Relaxed crystal structures

BeGeO3 (R-3c), relaxed in r2SCAN:
{"group": "R-3c", "cell": {"a": 4.646, "c": 13.295}, "sites": [["Ge", "6b", 0, 0, 0], ["Be", "6a", 0, 0, 0.25], ["O", "18e", 0.3354, 0, 0.25]]}

AlBO3 (I-4m2), relaxed in r2SCAN:
{"group": "I-4m2", "cell": {"a": 2.605, "c": 10.822}, "sites": [["Al", "2a", 0, 0, 0], ["B", "2c", 0, 0.5, 0.25], ["O", "2b", 0, 0, 0.5], ["O", "4e", 0, 0, 0.1764]]}

AlBO3 (Pna21), relaxed in r2SCAN:
{"group": "Pna2_1", "cell": {"a": 4.444, "b": 8.554, "c": 4.288}, "sites": [["Al", "4a", 0.042, 0.6418, 0.23], ["B", "4a", 0.8162, 0.166, 0.1805], ["O", "4a", 0.8037, 0.1828, 0.5058], ["O", "4a", 0.6757, 0.0315, 0.0448], ["O", "4a", 0.6226, 0.3008, 0.0255]]}
